Relaxed surfaces of Ba2Ge2BN (Ama2)

Miller indices refer to the conventional cell with roughly a = 5.0 Å, b = 54.8 Å, c = 4.3 Å. A slab's termination, or an adsorbate's site, needn't be the most stable one. Unless it was free, the lattice is the bulk crystal's, which may come from another functional.

A (120) slab (12 B, 24 Ba, 24 Ge and 12 N atoms), relaxed in r2SCAN+rVV10 with the first 24 atoms held:
72
Lattice="4.3116 0 0 -2.1558 27.9409 0 0 0 30.0999" pbc="T T F"
Ge -0.013 26.503 12.823
Ba -0.005 11.857 12.946
Ge 2.146 24.985 13.099
B 2.169 2.689 13.344
N 3.612 2.689 13.344
Ge -0.009 8.333 13.588
Ba 2.151 21.461 13.741
Ge 2.143 6.816 13.864
Ba -0.005 18.205 14.334
N 1.454 2.845 14.587
B 0.016 2.949 14.568
Ge -0.005 14.69 14.974
Ba 2.14 27.848 15.121
Ge 2.152 13.188 15.247
Ba -0.009 24.551 15.722
B 2.169 3.137 15.805
N 3.612 3.137 15.805
Ba 2.147 9.663 15.889
Ge -0.004 21.026 16.363
Ba -0.016 6.366 16.489
Ge 2.151 19.524 16.637
B 0.016 3.324 17.043
N 1.454 3.429 17.024
Ba 2.151 16.01 17.277
Ba -0.006 11.241 8.056
Ge -0.01 25.248 8.142
N 3.642 1.337 8.511
Ge 2.144 23.934 8.5
Ba 2.148 20.63 8.72
B 2.35 1.261 8.766
Ge 2.146 6.565 9.04
Ge -0.012 7.977 8.982
Ba -0.006 17.137 9.35
B 0.007 1.888 9.613
N 1.448 1.815 9.707
Ge -0.005 13.869 10.058
Ba 2.178 26.903 10.082
Ge 2.15 12.386 10.291
B 2.176 2.245 10.887
N 3.617 2.281 10.868
Ba -0.01 23.492 11.046
Ba 2.147 9.112 11.194
Ge -0.006 20.043 11.296
Ba -0.007 5.571 11.388
Ge 2.15 18.529 11.573
B 0.017 2.475 12.099
N 1.453 2.563 12.101
Ba 2.151 15.123 12.357
Ge 0.001 27.334 17.836
Ba -0.007 12.802 17.883
Ge 2.157 25.817 18.146
B 2.167 3.575 18.28
N 3.613 3.559 18.264
Ge -0.004 9.359 18.559
Ba 2.151 22.349 18.627
Ge 2.147 7.844 18.902
Ba -0.005 18.959 19.18
N 1.457 3.741 19.506
B 0.02 3.822 19.505
Ba 0.009 0.807 19.877
Ge -0.007 15.615 19.898
Ge 2.148 14.114 20.215
N 3.613 4.062 20.715
B 2.169 4.191 20.738
Ba 0 25.222 20.72
Ba 2.155 10.777 20.787
Ge -0.005 21.699 21.155
Ge 2.151 20.287 21.359
Ba -0.033 7.412 21.569
B 0.12 4.711 21.733
N 1.465 4.763 21.8
Ba 2.149 16.743 22.159

A (160) slab (12 B, 24 Ba, 24 Ge and 12 N atoms), relaxed in r2SCAN+rVV10 with the first 24 atoms held:
72
Lattice="4.3116 0 0 -2.1558 31.3213 0 0 0 28.7452" pbc="T T F"
Ba -0.009 28.697 12.292
B 2.169 4.797 12.515
N 3.612 4.797 12.515
Ba 2.147 12.218 12.739
Ba -0.005 22.236 12.969
Ge 2.143 0.716 13.319
N 1.454 5.336 13.647
B 0.016 5.429 13.596
Ba -0.005 15.774 13.648
Ge -0.004 25.553 14.009
Ge 2.146 30.684 14.058
Ba -0.016 9.277 14.345
B 2.169 5.996 14.711
N 3.612 5.996 14.711
Ge -0.005 19.101 14.682
Ge 2.151 24.213 14.741
Ba -0.016 2.716 15.078
Ge -0.009 12.63 15.365
Ge 2.152 17.761 15.414
B 0.016 6.563 15.827
N 1.454 6.657 15.776
Ba 2.151 27.54 15.775
Ge 2.143 11.277 16.104
Ba 2.151 21.077 16.453
Ba 0.009 26.174 7.875
Ba 2.155 9.988 8.392
N 3.625 1.937 8.458
Ba -0.004 19.938 8.561
B 2.303 1.887 8.658
Ge 0.014 29.222 8.893
Ba -0.005 13.865 9.046
N 1.449 2.837 9.335
B 0.006 2.851 9.26
Ge -0.005 23.085 9.527
Ge 2.165 27.95 9.753
Ba 0.003 6.98 10.164
B 2.171 3.62 10.303
N 3.614 3.66 10.29
Ge -0.005 16.85 10.315
Ge 2.151 21.746 10.317
Ba 0.053 0.034 10.363
Ge -0.003 10.277 10.868
Ge 2.151 15.46 11.03
B 0.016 4.191 11.406
N 1.451 4.299 11.374
Ba 2.152 25.035 11.38
Ge 2.153 8.934 11.675
Ba 2.151 18.741 12.087
Ba -0.003 31.032 16.656
B 2.165 7.126 16.95
N 3.609 7.113 16.942
Ba 2.144 14.678 16.922
Ba -0.005 24.737 17.364
Ge 2.157 2.97 17.697
B 0.016 7.638 18.089
N 1.451 7.57 18.111
Ba -0.005 18.271 18.421
Ge -0.005 28.017 18.424
Ge 0.003 1.62 18.471
Ba 0.041 11.557 18.973
Ge -0.005 21.798 19.038
N 3.603 8.132 19.228
B 2.157 8.217 19.244
Ge 2.151 26.679 19.219
Ba 0.018 4.722 19.343
Ge -0.006 14.975 19.409
Ge 2.151 20.488 19.784
B 0.128 8.817 20.192
Ge 2.192 13.811 20.174
Ba 2.15 29.823 20.176
N 1.456 8.878 20.258
Ba 2.151 23.564 20.842

A (100) slab (12 B, 24 Ba, 24 Ge and 12 N atoms), relaxed in r2SCAN+rVV10 with the first 24 atoms held:
72
Lattice="4.3116 0 0 -2.1558 27.4891 0 0 0 29.5615" pbc="T T F"
B 2.169 0 12.904
N 3.612 0 12.904
B 0.016 0.037 14.155
Ge 2.143 3.967 14.155
Ge -0.009 5.509 14.155
Ba -0.005 9.091 14.155
Ba 2.151 12.401 14.155
Ge 2.151 15.974 14.155
Ge -0.004 17.5 14.155
Ba -0.009 21.083 14.155
Ba 2.14 24.434 14.155
N -0.702 27.42 14.155
B 2.169 0 15.406
N 3.612 0 15.406
N 1.454 0.069 16.657
Ba -0.016 3.055 16.657
Ba 2.147 6.406 16.657
Ge 2.152 9.989 16.657
Ge -0.005 11.515 16.657
Ba -0.005 15.088 16.657
Ba 2.151 18.398 16.657
Ge 2.146 21.98 16.657
Ge -0.013 23.522 16.657
B -2.14 27.452 16.657
N 1.466 26.476 8.12
B 0.126 26.262 8.282
Ba 2.291 24.115 8.615
Ba -0.005 9.013 9.067
Ba 2.151 12.601 9.08
Ba 0.03 20.767 9.164
N -0.701 27.039 9.222
B 2.172 27.08 9.165
Ge 2.14 4.423 9.361
Ge 2.155 15.991 9.381
Ge 0 17.379 9.37
Ge -0.016 5.778 9.576
B 0.019 27.409 10.398
N 1.462 27.478 10.414
Ba -0.015 3.049 11.539
Ge 2.151 10.055 11.48
Ge -0.005 11.577 11.488
Ge 0.028 23.403 11.472
Ge 2.175 21.862 11.583
B -2.137 27.473 11.64
N 1.455 0.085 11.666
Ba 2.155 18.429 11.748
Ba -0.003 14.997 11.765
Ba 2.145 6.64 11.909
B 0.015 27.476 17.918
N 1.46 27.472 17.899
Ba -0.01 20.843 18.906
Ba -0.008 9.036 19.064
Ba 2.15 12.468 19.063
B 0.029 0.024 19.162
Ge -0.03 5.595 19.23
N -0.691 27.438 19.157
Ge 2.116 4.055 19.298
Ge 2.151 15.897 19.323
Ge -0.005 17.422 19.332
Ba 2.143 24.437 19.271
N 3.624 0.071 20.398
B 2.18 0.201 20.44
Ge 2.142 21.702 21.239
Ge 2.148 10.054 21.432
Ge -0.008 11.447 21.449
B 0.142 0.519 21.503
Ge -0.013 23.059 21.455
N 1.48 0.626 21.575
Ba 2.123 6.621 21.674
Ba -0.005 14.86 21.727
Ba 2.151 18.457 21.745
Ba -0.108 3.172 21.844

A (100) slab (16 B, 32 Ba, 32 Ge and 16 N atoms), relaxed in r2SCAN+rVV10 with the first 24 atoms held:
96
Lattice="4.3116 0 0 -2.1558 27.4891 0 0 0 34.5656" pbc="T T F"
B 2.169 0 15.406
N 3.612 0 15.406
N 1.454 0.069 16.657
Ba -0.016 3.055 16.657
Ba 2.147 6.406 16.657
Ge 2.152 9.989 16.657
Ge -0.005 11.515 16.657
Ba -0.005 15.088 16.657
Ba 2.151 18.398 16.657
Ge 2.146 21.98 16.657
Ge -0.013 23.522 16.657
B -2.14 27.452 16.657
B 2.169 0 17.908
N 3.612 0 17.908
B 0.016 0.037 19.159
Ge 2.143 3.967 19.159
Ge -0.009 5.509 19.159
Ba -0.005 9.091 19.159
Ba 2.151 12.401 19.159
Ge 2.151 15.974 19.159
Ge -0.004 17.5 19.159
Ba -0.009 21.083 19.159
Ba 2.14 24.434 19.159
N -0.702 27.42 19.159
N 1.463 26.414 8.168
B 0.116 26.208 8.32
Ba 2.309 24.06 8.486
Ba -0.004 9.013 9.023
Ba 2.151 12.616 9.024
Ba 0.04 20.693 9.112
N -0.701 27.022 9.242
B 2.171 27.047 9.193
Ge 2.138 4.477 9.396
Ge 2.16 15.955 9.406
Ge 0.005 17.34 9.394
Ge -0.018 5.826 9.641
N 3.615 0.003 10.426
B 0.017 27.425 10.404
Ge 2.151 10.066 11.415
Ge -0.005 11.586 11.428
Ge 0.046 23.333 11.379
Ba -0.018 3.07 11.541
Ge 2.192 21.79 11.524
B 0.015 0.027 11.649
N 1.452 0.135 11.67
Ba 0.002 14.987 11.796
Ba 2.161 18.38 11.774
Ba 2.143 6.657 11.976
B 2.166 0.068 12.905
N 3.61 0.055 12.918
Ba 2.183 24.333 13.946
Ba -0.005 9.182 14.082
Ba 2.152 12.377 14.099
Ba 0.017 21.064 14.119
B 0.018 0.05 14.155
Ge 2.142 3.94 14.164
Ge -0.011 5.471 14.242
Ge 2.155 15.949 14.226
Ge 0 17.47 14.213
N -0.705 27.451 14.162
B 0.013 27.469 20.412
N 1.457 27.476 20.403
Ge 2.149 10.024 21.604
Ge -0.007 11.544 21.604
Ge 2.15 22.025 21.584
N 1.453 0.031 21.65
Ba 2.149 6.425 21.681
Ba -0.005 15.093 21.717
Ba 2.151 18.294 21.743
Ge -0.008 23.557 21.672
B -2.136 27.432 21.661
Ba -0.001 3.118 21.856
B 0.014 27.446 22.914
N 1.46 27.451 22.897
Ba -0.005 20.832 23.841
Ba -0.01 9.069 24.032
Ba 2.147 12.449 24.067
N -0.694 27.411 24.143
B 0.024 0.032 24.177
Ge -0.011 5.672 24.24
Ge 2.147 4.148 24.312
Ba 2.152 24.47 24.33
Ge 2.151 15.868 24.386
Ge -0.004 17.393 24.404
B 2.175 0.135 25.433
N 3.624 0.145 25.399
Ge 2.149 21.645 26.172
Ge 2.145 10.03 26.434
Ge -0.005 22.986 26.441
B 0.101 0.715 26.545
Ge -0.011 11.429 26.456
N 1.463 0.461 26.584
Ba 2.131 6.613 26.686
Ba -0.004 14.826 26.784
Ba 2.152 18.45 26.787
Ba 2.289 2.62 27.427

A (051) slab (12 B, 24 Ba, 24 Ge and 12 N atoms), relaxed in r2SCAN+rVV10 with the first 36 atoms held:
72
Lattice="5.0042 0 0 0 29.5269 0 0 0 31.2966" pbc="T T F"
Ge 1.251 9.148 12.67
Ba 1.251 3.606 12.808
Ge 1.251 21.903 13.032
Ba 1.251 16.343 13.175
Ba 1.251 29.229 13.585
N 3.753 25.784 13.813
N 1.251 25.912 13.864
Ba 1.251 12.475 13.974
Ge 1.251 6.94 14.12
Ge 3.753 1.985 14.487
Ge 1.251 19.679 14.479
B 0 25.587 14.504
B 2.502 25.587 14.504
Ge 3.753 14.72 14.855
Ba 3.753 9.186 15
Ba 3.753 21.967 15.368
Ba 3.753 5.317 15.799
N 0 25.06 15.847
N 2.502 25.06 15.847
Ge 3.753 29.29 15.928
Ba 3.753 18.057 16.159
Ge 3.753 12.512 16.305
B 1.251 24.765 16.5
B 3.753 24.834 16.527
Ge 1.251 7.574 16.684
Ba 1.251 2.032 16.822
Ge 1.251 20.329 17.046
Ba 1.251 14.769 17.189
Ba 1.251 27.655 17.599
N 3.753 24.21 17.827
N 1.251 24.338 17.878
Ba 1.251 10.901 17.988
Ge 1.251 5.366 18.134
Ge 1.251 18.105 18.493
B 0 24.013 18.518
B 2.502 24.013 18.518
Ba 1.251 2.874 8.7
Ge 3.753 0.981 9.566
Ba 1.251 28.032 9.991
Ge 1.251 8.876 10.258
Ge 3.753 3.582 10.532
Ba 3.753 11.058 10.75
Ba 3.753 6.884 11.396
Ge 3.753 1.549 11.963
Ba 3.753 20.114 12.021
N 0.012 27.032 11.991
N 2.49 27.032 11.991
Ge 3.753 14.168 12.423
B 1.251 26.571 12.538
B 3.753 26.629 12.538
Ge 3.753 0.415 18.349
Ge 3.753 13.094 18.941
Ba 3.753 7.614 19.085
Ba 3.753 20.181 19.403
N 2.515 23.485 19.859
N 4.991 23.485 19.859
Ba 3.753 16.331 20.047
Ba 3.753 3.669 20.073
Ge 3.753 10.827 20.232
B 3.753 23.108 20.518
B 1.251 23.186 20.489
Ge 1.251 5.921 20.555
Ge 1.251 18.265 21.168
Ba 1.251 12.98 21.538
N 3.753 22.173 21.667
N 1.251 22.435 21.683
B 0.069 21.717 22.159
B 2.433 21.717 22.159
Ba 1.251 8.91 22.286
Ge 3.753 11.094 22.669
Ge 1.251 20.222 23.105
Ba 3.753 18.382 23.394

A (051) slab (20 B, 40 Ba, 40 Ge and 20 N atoms), relaxed in r2SCAN+rVV10 with the first 37 atoms held:
120
Lattice="5.0042 0 0 0 29.5269 0 0 0 39.3247" pbc="T T F"
Ge 1.251 7.574 16.684
Ba 1.251 2.032 16.822
Ge 1.251 20.329 17.046
Ba 1.251 14.769 17.189
Ba 1.251 27.655 17.599
N 3.753 24.21 17.827
N 1.251 24.338 17.878
Ba 1.251 10.901 17.988
Ge 1.251 5.366 18.134
Ge 3.753 0.411 18.501
Ge 1.251 18.105 18.493
B 0 24.013 18.518
B 2.502 24.013 18.518
Ge 3.753 13.146 18.87
Ba 3.753 7.612 19.014
Ba 3.753 20.393 19.383
Ba 3.753 3.743 19.813
N 0 23.486 19.862
N 2.502 23.486 19.862
Ge 3.753 27.716 19.942
Ba 3.753 16.483 20.173
Ge 3.753 10.938 20.319
B 1.251 23.191 20.514
B 3.753 23.26 20.541
Ge 1.251 6 20.698
Ba 1.251 0.458 20.836
Ge 1.251 18.755 21.06
Ba 1.251 13.195 21.203
Ba 1.251 26.081 21.613
N 3.753 22.636 21.841
N 1.251 22.764 21.892
Ba 1.251 9.327 22.002
Ge 1.251 3.792 22.148
Ge 1.251 16.531 22.507
B 0 22.439 22.532
B 2.502 22.439 22.532
Ge 3.753 28.363 22.515
Ba 1.251 2.486 8.947
Ba 1.251 27.692 9.815
Ge 3.753 0.693 9.994
Ge 1.251 8.958 10.354
Ge 3.753 3.533 10.648
Ba 3.753 11.126 10.735
Ba 3.753 6.98 11.373
N 0.016 26.91 11.898
N 2.486 26.91 11.898
Ba 3.753 19.92 12.033
Ge 3.753 1.658 12.224
Ge 3.753 14.076 12.46
B 1.251 26.476 12.475
B 3.753 26.562 12.46
Ge 1.251 9.27 12.78
Ba 1.251 3.821 12.897
Ba 1.251 16.195 12.912
Ge 1.251 21.62 13.128
Ba 1.251 29.147 13.465
N 3.753 25.829 13.793
N 1.251 25.869 13.836
Ba 1.251 12.467 13.947
Ge 1.251 7.013 14.06
B 2.511 25.577 14.449
B 4.996 25.577 14.449
Ge 1.251 19.514 14.512
Ge 3.753 2.007 14.667
Ge 3.753 14.726 14.906
Ba 3.753 9.243 14.994
Ba 3.753 22.003 15.295
Ba 3.753 5.405 15.759
N 2.505 25.034 15.829
N 5.002 25.034 15.829
Ge 3.753 29.299 15.953
Ba 3.753 17.987 16.148
Ge 3.753 12.53 16.342
B 1.251 24.746 16.478
B 3.753 24.819 16.509
Ge 3.753 11.572 22.885
Ba 3.753 6.013 23.054
Ba 3.753 18.802 23.422
Ba 3.753 2.13 23.836
N 0 21.981 23.906
N 2.502 21.981 23.906
Ge 3.753 26.203 23.971
Ba 3.753 14.87 24.151
Ge 3.753 9.365 24.33
B 1.251 21.786 24.604
B 3.753 21.829 24.607
Ge 1.251 4.386 24.685
Ba 1.251 28.533 24.89
Ge 1.251 17.15 25.074
Ba 1.251 11.543 25.245
Ba 1.251 7.664 25.97
N 3.753 21.388 25.976
N 1.251 21.461 26.013
Ba 1.251 24.9 25.968
Ge 1.251 2.188 26.127
Ge 1.251 14.886 26.444
Ge 3.753 26.991 26.4
B 2.507 21.148 26.67
B 4.999 21.148 26.67
Ge 3.753 9.91 26.94
Ba 3.753 4.424 27.091
Ba 3.753 16.991 27.445
Ba 3.753 13.14 28.034
N 2.515 20.57 27.982
N 4.991 20.57 27.982
Ba 3.753 0.53 28.112
Ge 3.753 7.626 28.182
Ge 1.251 2.785 28.549
B 3.753 20.121 28.597
B 1.251 20.224 28.59
Ge 1.251 15.059 29.112
Ba 1.251 9.791 29.514
N 3.753 19.103 29.665
N 1.251 19.387 29.724
B 0.07 18.623 30.134
B 2.432 18.623 30.134
Ba 1.251 5.74 30.277
Ge 3.753 7.913 30.623
Ge 1.251 17.067 30.974
Ba 3.753 15.226 31.359

A (110) slab (20 B, 40 Ba, 40 Ge and 20 N atoms), relaxed in r2SCAN+rVV10 with the first 40 atoms held:
120
Lattice="4.3116 0 0 0 55.2054 0 0 0 28.2714" pbc="T T F"
Ge 2.152 11.195 11.984
Ba 2.151 37.904 12.066
Ba 2.147 7.627 12.309
Ge 2.146 34.337 12.39
Ge 4.299 32.801 12.53
Ba 4.295 4.289 12.613
B 0.016 1.211 12.893
N 1.454 1.316 12.884
N 3.61 28.781 12.896
B 2.171 28.887 12.886
Ba 2.14 25.808 13.167
Ge 2.143 52.502 13.249
Ge 4.302 50.966 13.389
Ba 4.303 22.471 13.471
Ba 4.307 47.399 13.714
Ge 4.308 18.903 13.795
Ge 2.151 17.382 13.934
Ba 2.151 44.103 14.014
B 2.169 1.361 14.136
N 3.612 1.361 14.136
B 0.013 28.964 14.136
N 1.456 28.964 14.136
Ba 2.151 13.824 14.258
Ge 2.151 40.545 14.338
Ge 4.308 39.024 14.476
Ba 4.307 10.528 14.558
Ba 4.303 35.456 14.801
Ge 4.302 6.961 14.882
Ge 2.143 5.425 15.022
Ba 2.14 32.119 15.105
N 1.454 1.405 15.388
B 0.016 1.511 15.378
B 2.171 29.04 15.385
N 3.61 29.146 15.375
Ge 4.299 25.126 15.741
Ba 4.295 53.638 15.659
Ge 2.146 23.59 15.881
Ba 2.147 50.3 15.962
Ba 2.151 20.023 16.206
Ge 2.152 46.732 16.287
N 1.494 1.22 7.796
B 0.251 1.215 8.154
Ba 2.211 25.957 8.333
Ba 0 21.97 8.468
Ge 2.157 51.698 8.558
Ba 4.306 47.034 8.661
Ge 4.309 50.346 8.842
Ge 4.309 18.485 9.026
Ba 2.15 43.445 8.976
B 2.152 1.18 9.051
N 3.601 1.161 9.141
Ge 2.152 17.077 9.14
N 1.447 28.25 9.201
Ba 2.151 13.544 9.268
B 0.084 27.948 9.252
Ge 2.151 40.063 9.498
Ba 4.306 9.933 9.594
Ge 4.307 38.663 9.64
Ba 4.302 35.112 9.831
Ge 2.149 5.079 10.138
Ge 4.303 6.497 10.082
N 1.454 1.113 10.37
B 0.021 1.188 10.396
B 2.164 28.473 10.369
N 3.61 28.553 10.393
Ba 2.153 31.449 10.374
Ba 0.002 53.196 10.634
Ge 2.161 23.099 10.812
Ge 0.009 24.619 10.752
Ge 2.15 46.201 11.159
Ba 2.151 49.65 11.237
Ba 2.152 19.674 11.304
Ge 4.306 44.679 11.301
B 2.165 1.205 11.622
N 3.609 1.175 11.644
Ba 4.308 16.235 11.582
B 0.01 28.71 11.623
Ge 4.307 12.726 11.744
N 1.46 28.724 11.657
Ba 4.307 41.275 11.817
Ba 4.307 16.652 16.454
Ge 4.307 45.201 16.527
B 2.165 1.517 16.649
N 3.609 1.547 16.628
B 0.01 29.217 16.649
N 1.46 29.204 16.614
Ba 4.308 41.692 16.689
Ba 2.151 8.277 17.035
Ge 4.306 13.248 16.97
Ba 2.152 38.253 16.967
Ge 2.15 11.726 17.113
Ge 0.009 33.308 17.519
Ge 2.161 34.828 17.459
Ba 0.002 4.731 17.638
B 0.021 1.533 17.875
N 1.454 1.609 17.901
Ba 2.153 26.478 17.897
N 3.61 29.374 17.878
B 2.164 29.454 17.902
Ge 2.149 52.848 18.133
Ge 4.303 51.43 18.19
Ba 4.302 22.815 18.44
Ge 4.307 19.264 18.632
Ba 4.306 47.994 18.677
Ge 2.151 17.864 18.773
B 0.084 29.979 19.02
Ba 2.151 44.383 19.004
N 3.601 1.561 19.13
N 1.447 29.677 19.07
Ge 2.152 40.85 19.131
B 2.152 1.541 19.221
Ge 4.309 39.443 19.245
Ba 2.15 14.482 19.295
Ge 4.309 7.581 19.429
Ba 4.306 10.893 19.611
Ge 2.157 6.229 19.713
Ba 0 35.957 19.804
Ba 2.211 31.97 19.939
B 0.251 1.506 20.118
N 1.494 1.502 20.475

A (110) slab (20 B, 40 Ba, 40 Ge and 20 N atoms), relaxed in r2SCAN+rVV10 with the first 52 atoms held:
120
Lattice="4.3116 0 0 0 55.2054 0 0 0 30.1969" pbc="T T F"
N 1.454 0.498 12.613
B 0.016 0.604 12.603
B 2.171 28.133 12.61
N 3.61 28.239 12.6
Ba 4.295 52.73 12.884
Ge 4.299 24.219 12.966
Ge 2.146 22.683 13.106
Ba 2.147 49.393 13.187
Ba 2.151 19.116 13.431
Ge 2.152 45.825 13.512
Ba 4.307 15.82 13.731
Ge 4.307 44.305 13.651
B 2.169 0.68 13.853
N 3.612 0.68 13.853
B 0.013 28.283 13.853
N 1.456 28.283 13.853
Ba 4.307 40.746 13.974
Ge 4.307 12.262 14.055
Ge 2.152 10.741 14.193
Ba 2.151 37.45 14.274
Ba 2.147 7.173 14.518
Ge 2.146 33.883 14.599
Ge 4.299 32.347 14.739
Ba 4.295 3.836 14.822
B 0.016 0.757 15.102
N 1.454 0.863 15.092
N 3.61 28.328 15.105
B 2.171 28.433 15.095
Ba 2.14 25.354 15.375
Ge 2.143 52.049 15.458
Ge 4.302 50.513 15.598
Ba 4.303 22.017 15.679
Ba 4.307 46.946 15.923
Ge 4.308 18.449 16.004
Ge 2.151 16.929 16.142
Ba 2.151 43.649 16.223
B 2.169 0.907 16.344
N 3.612 0.907 16.344
B 0.013 28.51 16.344
N 1.456 28.51 16.344
Ba 2.151 13.371 16.466
Ge 2.151 40.091 16.546
Ge 4.308 38.571 16.685
Ba 4.307 10.074 16.766
Ba 4.303 35.003 17.01
Ge 4.302 6.507 17.091
Ge 2.143 4.971 17.231
Ba 2.14 31.665 17.313
N 1.454 0.952 17.597
B 0.016 1.057 17.587
B 2.171 28.586 17.594
N 3.61 28.692 17.584
Ba 4.27 52.182 7.699
Ba 2.013 48.57 8.025
Ge 2.158 45.284 8.734
Ba 4.308 40.484 8.9
Ge 4.31 43.899 8.89
N 1.467 26.995 9.096
Ba 2.151 36.899 9.221
B 0.139 26.793 9.284
N 3.64 53.625 9.623
Ge 4.297 32.346 9.935
B 2.29 53.383 9.918
Ge 2.141 33.714 10.016
Ba 2.269 24.721 10.114
B 2.168 27.637 10.127
N 3.606 27.57 10.194
Ge 4.141 49.906 10.265
Ge 1.973 51.329 10.384
B 0.032 54.553 10.402
N 1.47 54.492 10.467
Ba 0.006 21.381 10.806
Ba 4.307 46.531 11.019
Ge 4.308 17.943 11.142
Ge 2.152 16.544 11.258
Ba 2.152 43.123 11.341
B 2.189 0.058 11.437
N 3.627 0.155 11.429
B 0.019 27.987 11.36
N 1.462 28.043 11.374
Ge 2.151 39.688 11.391
Ba 2.151 13.049 11.512
Ge 4.307 38.171 11.521
Ba 4.307 9.484 11.829
Ge 2.148 4.645 12.338
Ge 4.304 6.059 12.29
Ba 2.142 31.182 12.251
Ba 4.301 34.804 12.259
Ge 2.145 23.112 17.922
Ge 4.301 24.513 17.874
Ba 2.146 49.576 17.94
Ba 4.302 53.206 17.981
Ba 2.151 19.705 18.372
Ba 4.307 16.139 18.677
Ge 2.151 46.199 18.679
N 3.611 1.188 18.821
N 1.464 28.846 18.813
Ge 4.306 44.673 18.806
B 2.166 1.303 18.852
Ge 4.305 12.643 18.935
B 0.015 28.827 18.864
Ba 4.307 41.215 18.903
Ge 2.149 11.243 19.056
Ba 2.151 37.832 19.178
Ba 2.143 7.773 19.424
Ge 2.146 34.5 19.606
Ge 4.305 33.018 19.671
B 0.132 1.679 19.901
Ba 4.228 4.365 19.9
N 1.467 1.797 19.963
N 3.603 29.05 20.037
B 2.229 29.243 20.039
Ge 4.299 50.648 20.186
Ge 2.145 52.022 20.262
Ba 4.306 47.447 20.983
Ba 2.151 43.85 21.294
Ge 2.151 40.384 21.388
Ge 4.306 38.975 21.491
Ba 0.016 30.542 21.8
Ba 4.299 35.433 21.986
